Relaxed crystal structures

K2RhP2 (Cmcm), relaxed in r2SCAN+rVV10:
{"group": "Cmcm", "cell": {"a": 9.968, "b": 7.777, "c": 6.069}, "sites": [["K", "8g", 0.1986, 0.5665, 0.25], ["Rh", "4c", 0, 0.9367, 0.25], ["P", "8f", 0, 0.2184, 0.0711]]}

K2RhP2 (Cmcm), no spin, relaxed in r2SCAN+rVV10:
{"group": "Cmcm", "cell": {"a": 5.723, "b": 16.724, "c": 5.455}, "sites": [["K", "4c", 0, 0.4233, 0.25], ["K", "4c", 0, 0.7181, 0.25], ["Rh", "4c", 0, 0.9817, 0.25], ["P", "8f", 0, 0.1157, 0.0477]]}

K2RhC2 (P-3m1), relaxed in r2SCAN+rVV10:
{"group": "P-3m1", "cell": {"a": 5.181, "c": 5.135}, "sites": [["K", "2d", "1/3", "2/3", 0.276], ["Rh", "1a", 0, 0, 0], ["C", "2c", 0, 0, 0.3743]]}

K2PdH3 (Immm), relaxed in r2SCAN+rVV10:
{"group": "Immm", "cell": {"a": 3.786, "b": 4.228, "c": 12.397}, "sites": [["K", "4i", 0, 0, 0.3616], ["Pd", "2a", 0, 0, 0], ["H", "4i", 0, 0, 0.1374], ["H", "2b", 0.5, 0, 0]]}

K2PdH5 (P4/mmm), relaxed in r2SCAN+rVV10:
{"group": "P4/mmm", "cell": {"a": 5.701, "c": 3.777}, "sites": [["K", "2e", 0, 0.5, 0.5], ["Pd", "1a", 0, 0, 0], ["H", "4j", 0.2046, 0.2046, 0], ["H", "1b", 0, 0, 0.5]]}

K3Pt2H8 (P4/mmm), relaxed in r2SCAN+rVV10:
{"group": "P4/mmm", "cell": {"a": 5.807, "c": 5.9}, "sites": [["K", "2f", 0, 0.5, 0], ["K", "1d", 0.5, 0.5, 0.5], ["Pt", "2g", 0, 0, 0.2617], ["H", "8r", 0.2006, 0.2006, 0.267]]}

K2PtH4 (I4/mmm), no spin, relaxed in r2SCAN+rVV10:
{"group": "I4/mmm", "cell": {"a": 5.678, "c": 7.662}, "sites": [["K", "4d", 0, 0.5, 0.25], ["Pt", "2a", 0, 0, 0], ["H", "8h", 0.2053, 0.2053, 0]]}

K2NiH5 (P4/mmm), relaxed in r2SCAN+rVV10:
{"group": "P4/mmm", "cell": {"a": 5.592, "c": 3.588}, "sites": [["K", "2e", 0, 0.5, 0.5], ["Ni", "1a", 0, 0, 0], ["H", "4j", 0.1927, 0.1927, 0], ["H", "1b", 0, 0, 0.5]]}

K2PtH5 (P4/mmm), relaxed in r2SCAN+rVV10:
{"group": "P4/mmm", "cell": {"a": 5.669, "c": 3.808}, "sites": [["K", "2e", 0, 0.5, 0.5], ["Pt", "1a", 0, 0, 0], ["H", "4j", 0.2062, 0.2062, 0], ["H", "1b", 0, 0, 0.5]]}

K2PdH5 (P4/mmm), relaxed in r2SCAN:
{"group": "P4/mmm", "cell": {"a": 5.752, "c": 3.796}, "sites": [["K", "2e", 0, 0.5, 0.5], ["Pd", "1a", 0, 0, 0], ["H", "4j", 0.2027, 0.2027, 0], ["H", "1b", 0, 0, 0.5]]}

K2PdH5 (I4/mmm), relaxed in r2SCAN:
{"group": "I4/mmm", "cell": {"a": 8.029, "c": 7.998}, "sites": [["K", "8f", 0.25, 0.25, 0.25], ["Pd", "2a", 0, 0, 0], ["Pd", "2b", 0, 0, 0.5], ["H", "8i", 0.2035, 0, 0], ["H", "8j", 0.2935, 0.5, 0], ["H", "4e", 0, 0, 0.2092]]}

K2PdH5 (P4/mmm), relaxed in r2SCAN+rVV10:
{"group": "P4/mmm", "cell": {"a": 5.729, "c": 7.832}, "sites": [["K", "4i", 0, 0.5, 0.2592], ["Pd", "1a", 0, 0, 0], ["Pd", "1d", 0.5, 0.5, 0.5], ["H", "4j", 0.2013, 0.2013, 0], ["H", "2g", 0, 0, 0.2078], ["H", "4k", 0.2971, 0.2971, 0.5]]}

K2PdH5 (I4/mmm), relaxed in r2SCAN+rVV10:
{"group": "I4/mmm", "cell": {"a": 7.956, "c": 7.924}, "sites": [["K", "8f", 0.25, 0.25, 0.25], ["Pd", "2a", 0, 0, 0], ["Pd", "2b", 0, 0, 0.5], ["H", "8i", 0.2055, 0, 0], ["H", "8j", 0.2915, 0.5, 0], ["H", "4e", 0, 0, 0.2119]]}

K2PdH3 (P4/mmm), relaxed in r2SCAN+rVV10:
{"group": "P4/mmm", "cell": {"a": 5.565, "c": 8.083}, "sites": [["K", "4i", 0, 0.5, 0.263], ["Pd", "1a", 0, 0, 0], ["Pd", "1d", 0.5, 0.5, 0.5], ["H", "2g", 0, 0, 0.2057], ["H", "4k", 0.2917, 0.2917, 0.5]]}

K2PdH3 (Cmcm), relaxed in r2SCAN+rVV10:
{"group": "Cmcm", "cell": {"a": 12.291, "b": 5.681, "c": 5.936}, "sites": [["K", "8g", 0.3605, 0.2151, 0.25], ["Pd", "4c", 0, 0.1849, 0.25], ["H", "8g", 0.1367, 0.2133, 0.25], ["H", "4a", 0, 0, 0]]}

K2PdH3 (Immm), relaxed in r2SCAN:
{"group": "Immm", "cell": {"a": 3.81, "b": 4.261, "c": 12.52}, "sites": [["K", "4i", 0, 0, 0.3626], ["Pd", "2a", 0, 0, 0], ["H", "4i", 0, 0, 0.1361], ["H", "2b", 0.5, 0, 0]]}
